Relaxed structures from a DFT study of the reaction GeH2(g) + Cl* → GeH2Cl* (insertion in a surface bond) at a surface Ge atom next to Ge on Cl-covered Si(001)-2×1

They can include metastable forms and reference structures, such as a clean host or a free molecule. Learned potentials proposed many of the starting structures, and made any amorphous part.

A slab (Cl16Ge3H34Si110), relaxed in r2SCAN+rVV10 with the first 64 atoms held:
163
Lattice="15.3748 0 0 0 15.3748 0 0 0 27.5" pbc="T T F"
H 1.922 0.789 6
H 5.766 0.789 6
H 9.609 0.789 6
H 13.453 0.789 6
H 1.922 3.055 6
H 5.766 3.055 6
H 9.609 3.055 6
H 13.453 3.055 6
H 1.922 4.633 6
H 5.766 4.633 6
H 9.609 4.633 6
H 13.453 4.633 6
H 1.922 6.899 6
H 5.766 6.899 6
H 9.609 6.899 6
H 13.453 6.899 6
H 1.922 8.476 6
H 5.766 8.476 6
H 9.609 8.476 6
H 13.453 8.476 6
H 1.922 10.742 6
H 5.766 10.742 6
H 9.609 10.742 6
H 13.453 10.742 6
H 1.922 12.32 6
H 5.766 12.32 6
H 9.609 12.32 6
H 13.453 12.32 6
H 1.922 14.586 6
H 5.766 14.586 6
H 9.609 14.586 6
H 13.453 14.586 6
Si 1.922 1.922 6.968
Si 5.766 1.922 6.968
Si 9.609 1.922 6.968
Si 13.453 1.922 6.968
Si 1.922 5.766 6.968
Si 5.766 5.766 6.968
Si 9.609 5.766 6.968
Si 13.453 5.766 6.968
Si 1.922 9.609 6.968
Si 5.766 9.609 6.968
Si 9.609 9.609 6.968
Si 13.453 9.609 6.968
Si 1.922 13.453 6.968
Si 5.766 13.453 6.968
Si 9.609 13.453 6.968
Si 13.453 13.453 6.968
Si 0 1.922 8.327
Si 3.844 1.922 8.327
Si 7.687 1.922 8.327
Si 11.531 1.922 8.327
Si 0 5.766 8.327
Si 3.844 5.766 8.327
Si 7.687 5.766 8.327
Si 11.531 5.766 8.327
Si 0 9.609 8.327
Si 3.844 9.609 8.327
Si 7.687 9.609 8.327
Si 11.531 9.609 8.327
Si 0 13.453 8.327
Si 3.844 13.453 8.327
Si 7.687 13.453 8.327
Si 11.531 13.453 8.327
Si 3.873 0.002 9.686
Si 11.562 0 9.683
Si 15.346 -0.001 9.682
Si 3.872 3.843 9.684
Si 7.656 3.846 9.687
Si 11.56 3.844 9.684
Si 15.344 3.845 9.686
Si 3.879 7.685 9.689
Si 7.663 7.686 9.691
Si 11.559 7.684 9.69
Si 15.345 7.687 9.688
Si 3.869 11.534 9.678
Si 7.654 11.531 9.681
Si 11.567 11.533 9.676
Si 15.35 11.532 9.682
Si 7.65 15.372 9.678
Si 9.615 11.533 10.948
Si 9.601 15.367 10.949
Si 1.92 0.003 10.967
Si 1.922 3.844 10.968
Si 9.609 3.838 10.969
Si 1.924 7.687 10.968
Si 9.612 7.677 10.985
Si 1.924 11.531 10.967
Si 5.765 0.004 11.12
Si 13.457 0.002 11.113
Si 5.762 3.84 11.12
Si 13.45 3.842 11.12
Si 5.773 7.682 11.129
Si 13.45 7.685 11.125
Si 5.755 11.538 11.108
Si 13.457 11.539 11.108
Si 1.917 1.924 12.294
Si 9.594 1.906 12.271
Si 9.613 5.748 12.317
Si 1.925 5.765 12.293
Si 1.93 9.61 12.291
Si 9.621 9.622 12.276
Si 9.607 13.449 12.273
Si 1.922 13.455 12.288
Si 5.773 1.923 12.524
Si 13.453 1.919 12.513
Si 5.768 5.752 12.53
Si 13.449 5.761 12.526
Si 5.748 9.621 12.503
Si 13.461 9.622 12.503
Si 5.76 13.455 12.512
Si 13.457 13.456 12.51
Si 11.424 1.913 13.729
Si 7.771 9.677 13.716
Si 11.438 13.469 13.749
Si 0.087 1.926 13.78
Si 3.753 1.92 13.766
Si 7.789 1.927 13.78
Si 7.781 5.695 13.795
Si 11.445 5.72 13.807
Si 0.091 5.757 13.769
Si 3.752 5.771 13.783
Si 0.092 9.618 13.758
Si 3.751 9.606 13.787
Si 11.455 9.675 13.758
Si 0.092 13.455 13.768
Si 3.75 13.455 13.77
Si 7.779 13.463 13.752
Si 0.71 0.001 14.985
Si 3.131 0.002 14.984
Si 10.816 0.003 14.962
Si 0.727 3.844 14.994
Si 3.142 3.841 14.98
Si 10.861 3.796 15.017
Si 0.687 7.69 14.964
Si 3.102 7.687 15.001
Ge 8.278 7.713 14.967
Ge 10.795 7.716 14.981
Si 0.711 11.534 14.982
Si 3.131 11.535 14.987
Si 8.398 11.559 14.976
Si 10.814 11.571 14.979
Si 8.402 15.371 14.97
Si 8.436 3.809 15.059
Cl 11.962 3.496 16.734
Cl 7.121 7.874 16.785
Cl 3.835 0.003 16.918
Cl 7.584 3.673 16.937
Cl 3.843 3.84 16.915
Cl 15.328 7.696 16.889
Cl 0.001 11.527 16.914
Cl 3.833 11.537 16.922
Cl 7.701 11.545 16.909
Cl 11.522 11.542 16.911
Cl 7.703 15.336 16.906
Cl 11.513 15.319 16.898
Cl 0.006 15.373 16.919
Cl 0.113 3.863 16.957
Cl 3.659 7.677 16.979
Cl 11.619 7.799 17.066
Ge 9.948 6.009 17.696
H 9.207 6.999 18.651
H 10.909 5.405 18.77

A slab (Cl16Ge3H34Si110), relaxed in r2SCAN+rVV10 with the first 64 atoms held:
163
Lattice="15.3748 0 0 0 15.3748 0 0 0 27.5" pbc="T T F"
H 1.922 0.789 6
H 5.766 0.789 6
H 9.609 0.789 6
H 13.453 0.789 6
H 1.922 3.055 6
H 5.766 3.055 6
H 9.609 3.055 6
H 13.453 3.055 6
H 1.922 4.633 6
H 5.766 4.633 6
H 9.609 4.633 6
H 13.453 4.633 6
H 1.922 6.899 6
H 5.766 6.899 6
H 9.609 6.899 6
H 13.453 6.899 6
H 1.922 8.476 6
H 5.766 8.476 6
H 9.609 8.476 6
H 13.453 8.476 6
H 1.922 10.742 6
H 5.766 10.742 6
H 9.609 10.742 6
H 13.453 10.742 6
H 1.922 12.32 6
H 5.766 12.32 6
H 9.609 12.32 6
H 13.453 12.32 6
H 1.922 14.586 6
H 5.766 14.586 6
H 9.609 14.586 6
H 13.453 14.586 6
Si 1.922 1.922 6.968
Si 5.766 1.922 6.968
Si 9.609 1.922 6.968
Si 13.453 1.922 6.968
Si 1.922 5.766 6.968
Si 5.766 5.766 6.968
Si 9.609 5.766 6.968
Si 13.453 5.766 6.968
Si 1.922 9.609 6.968
Si 5.766 9.609 6.968
Si 9.609 9.609 6.968
Si 13.453 9.609 6.968
Si 1.922 13.453 6.968
Si 5.766 13.453 6.968
Si 9.609 13.453 6.968
Si 13.453 13.453 6.968
Si 0 1.922 8.327
Si 3.844 1.922 8.327
Si 7.687 1.922 8.327
Si 11.531 1.922 8.327
Si 0 5.766 8.327
Si 3.844 5.766 8.327
Si 7.687 5.766 8.327
Si 11.531 5.766 8.327
Si 0 9.609 8.327
Si 3.844 9.609 8.327
Si 7.687 9.609 8.327
Si 11.531 9.609 8.327
Si 0 13.453 8.327
Si 3.844 13.453 8.327
Si 7.687 13.453 8.327
Si 11.531 13.453 8.327
Si 3.872 0.001 9.685
Si 11.562 0 9.682
Si 15.346 0 9.681
Si 3.874 3.843 9.684
Si 7.66 3.847 9.689
Si 11.561 3.844 9.685
Si 15.345 3.845 9.686
Si 3.879 7.686 9.688
Si 7.664 7.685 9.692
Si 11.559 7.685 9.69
Si 15.344 7.686 9.688
Si 3.869 11.533 9.679
Si 7.651 11.531 9.679
Si 11.564 11.533 9.678
Si 15.348 11.532 9.681
Si 7.649 15.373 9.677
Si 9.609 11.535 10.947
Si 9.6 15.369 10.947
Si 1.92 0.002 10.966
Si 1.923 3.844 10.966
Si 9.613 3.846 10.973
Si 1.924 7.687 10.967
Si 9.614 7.676 10.987
Si 1.922 11.531 10.966
Si 5.764 0.004 11.12
Si 13.457 0.001 11.113
Si 5.764 3.841 11.12
Si 13.452 3.843 11.12
Si 5.772 7.683 11.128
Si 13.449 7.684 11.126
Si 5.756 11.537 11.11
Si 13.457 11.537 11.109
Si 1.919 1.923 12.291
Si 9.597 1.908 12.269
Si 1.928 5.765 12.29
Si 9.625 5.754 12.33
Si 1.925 9.609 12.29
Si 9.611 9.623 12.274
Si 1.92 13.454 12.288
Si 9.603 13.452 12.271
Si 5.77 1.923 12.522
Si 13.455 1.918 12.511
Si 5.77 5.755 12.527
Si 13.453 5.76 12.528
Si 5.75 9.62 12.505
Si 13.459 9.619 12.505
Si 5.76 13.455 12.513
Si 13.457 13.455 12.509
Si 11.426 1.905 13.729
Si 7.769 9.671 13.73
Si 11.445 9.668 13.747
Si 11.435 13.464 13.741
Si 0.089 1.924 13.775
Si 3.752 1.921 13.768
Si 7.788 1.925 13.773
Si 7.781 5.704 13.792
Si 11.46 5.712 13.825
Si 0.096 5.759 13.767
Si 3.754 5.768 13.779
Si 0.091 9.614 13.764
Si 3.749 9.609 13.78
Si 0.091 13.454 13.769
Si 3.748 13.454 13.769
Si 7.777 13.463 13.755
Si 0.71 0.001 14.984
Si 3.13 0.001 14.983
Si 0.72 3.844 14.99
Si 3.137 3.841 14.984
Si 8.424 3.811 15.043
Si 10.85 3.778 15.016
Si 0.699 7.688 14.971
Si 3.115 7.687 14.993
Ge 8.298 7.711 14.987
Ge 10.817 7.715 14.989
Si 0.71 11.533 14.983
Si 3.13 11.534 14.986
Si 8.399 11.558 14.979
Si 10.815 11.567 14.975
Si 8.402 15.373 14.972
Si 10.818 15.37 14.963
Cl 11.792 3.484 16.812
Cl 0.008 0 16.918
Cl 3.835 0.001 16.917
Cl 7.627 3.734 16.938
Cl 3.839 3.84 16.917
Cl 0.059 3.857 16.937
Cl 15.368 7.684 16.904
Cl 7.277 7.82 16.883
Cl 0.003 11.526 16.916
Cl 3.835 11.535 16.919
Cl 7.704 11.544 16.913
Cl 11.526 11.579 16.905
Cl 11.524 15.303 16.894
Cl 7.702 15.35 16.907
H 9.843 5.809 16.984
Cl 3.716 7.685 16.957
Cl 11.698 7.958 17.017
Ge 10.124 6.49 18.422
H 11.386 5.575 18.691

A slab (Cl16Ge3H34Si110), relaxed in r2SCAN+rVV10 with the first 64 atoms held:
163
Lattice="15.3748 0 0 0 15.3748 0 0 0 27.5" pbc="T T F"
H 1.922 0.789 6
H 5.766 0.789 6
H 9.609 0.789 6
H 13.453 0.789 6
H 1.922 3.055 6
H 5.766 3.055 6
H 9.609 3.055 6
H 13.453 3.055 6
H 1.922 4.633 6
H 5.766 4.633 6
H 9.609 4.633 6
H 13.453 4.633 6
H 1.922 6.899 6
H 5.766 6.899 6
H 9.609 6.899 6
H 13.453 6.899 6
H 1.922 8.476 6
H 5.766 8.476 6
H 9.609 8.476 6
H 13.453 8.476 6
H 1.922 10.742 6
H 5.766 10.742 6
H 9.609 10.742 6
H 13.453 10.742 6
H 1.922 12.32 6
H 5.766 12.32 6
H 9.609 12.32 6
H 13.453 12.32 6
H 1.922 14.586 6
H 5.766 14.586 6
H 9.609 14.586 6
H 13.453 14.586 6
Si 1.922 1.922 6.968
Si 5.766 1.922 6.968
Si 9.609 1.922 6.968
Si 13.453 1.922 6.968
Si 1.922 5.766 6.968
Si 5.766 5.766 6.968
Si 9.609 5.766 6.968
Si 13.453 5.766 6.968
Si 1.922 9.609 6.968
Si 5.766 9.609 6.968
Si 9.609 9.609 6.968
Si 13.453 9.609 6.968
Si 1.922 13.453 6.968
Si 5.766 13.453 6.968
Si 9.609 13.453 6.968
Si 13.453 13.453 6.968
Si 0 1.922 8.327
Si 3.844 1.922 8.327
Si 7.687 1.922 8.327
Si 11.531 1.922 8.327
Si 0 5.766 8.327
Si 3.844 5.766 8.327
Si 7.687 5.766 8.327
Si 11.531 5.766 8.327
Si 0 9.609 8.327
Si 3.844 9.609 8.327
Si 7.687 9.609 8.327
Si 11.531 9.609 8.327
Si 0 13.453 8.327
Si 3.844 13.453 8.327
Si 7.687 13.453 8.327
Si 11.531 13.453 8.327
Si 7.656 0 9.684
Si 15.345 0.001 9.683
Si 3.869 3.843 9.678
Si 7.657 3.844 9.682
Si 11.567 3.844 9.678
Si 15.346 3.842 9.684
Si 3.878 7.689 9.687
Si 7.659 7.686 9.685
Si 11.562 7.687 9.684
Si 15.346 7.686 9.684
Si 3.873 11.533 9.684
Si 7.656 11.532 9.686
Si 11.555 11.533 9.687
Si 15.343 11.533 9.683
Si 3.878 15.372 9.688
Si 11.558 15.372 9.686
Si 1.922 0.001 10.964
Si 1.922 3.843 10.966
Si 9.617 3.845 10.953
Si 1.923 7.688 10.966
Si 9.611 7.686 10.966
Si 1.921 11.532 10.964
Si 9.604 11.54 10.974
Si 9.604 15.368 10.968
Si 13.454 0.002 11.115
Si 5.757 3.839 11.107
Si 13.454 3.838 11.116
Si 5.771 7.694 11.125
Si 13.454 7.685 11.117
Si 5.762 11.539 11.12
Si 13.451 11.537 11.115
Si 5.771 15.366 11.128
Si 1.923 1.921 12.289
Si 9.619 1.926 12.272
Si 1.923 5.765 12.288
Si 9.617 5.759 12.283
Si 1.922 9.611 12.288
Si 9.606 9.609 12.284
Si 1.917 13.454 12.286
Si 9.586 13.457 12.311
Si 5.76 1.923 12.51
Si 13.45 1.919 12.518
Si 5.752 5.757 12.503
Si 13.458 5.759 12.511
Si 5.768 9.624 12.52
Si 13.46 9.612 12.505
Si 5.777 13.447 12.54
Si 13.448 13.459 12.514
Si 7.785 1.921 13.733
Si 7.767 5.707 13.733
Si 11.447 9.643 13.744
Si 0.091 1.922 13.766
Si 3.751 1.921 13.773
Si 11.433 1.908 13.77
Si 11.449 5.724 13.765
Si 0.093 5.763 13.766
Si 3.749 5.766 13.773
Si 0.091 9.612 13.767
Si 3.752 9.61 13.77
Si 7.785 9.673 13.769
Si 7.78 13.438 13.834
Si 0.087 13.453 13.768
Si 3.747 13.457 13.765
Si 11.432 13.477 13.764
Si 0.705 0 14.979
Si 3.123 -0.001 14.986
Si 8.372 0.026 14.978
Si 10.797 0.003 15.003
Si 0.711 3.842 14.983
Si 3.131 3.843 14.985
Si 8.399 3.819 14.977
Si 10.816 3.821 14.986
Si 0.704 7.687 14.977
Si 3.123 7.69 14.984
Ge 8.34 7.675 14.953
Ge 10.845 7.689 14.999
Si 0.712 11.532 14.983
Si 3.128 11.535 14.971
Si 10.851 11.551 14.967
Si 8.435 11.528 15.078
Cl 7.539 0.2 16.848
Cl 11.716 11.518 16.837
Cl 11.507 0.008 16.932
Cl 15.368 0 16.91
Cl 0.005 3.843 16.916
Cl 3.833 3.846 16.919
Cl 11.519 3.835 16.918
Cl 7.685 3.87 16.903
Cl 7.472 7.649 16.944
Cl 3.784 7.696 16.932
Cl 15.372 7.687 16.908
Cl 0.052 11.531 16.931
Cl 3.833 11.548 16.909
Cl 3.799 15.369 16.929
Cl 11.548 7.702 17.042
Ge 8.049 11.159 17.422
H 6.596 10.954 17.818
H 8.957 10.019 17.855
Cl 8.766 12.875 18.517
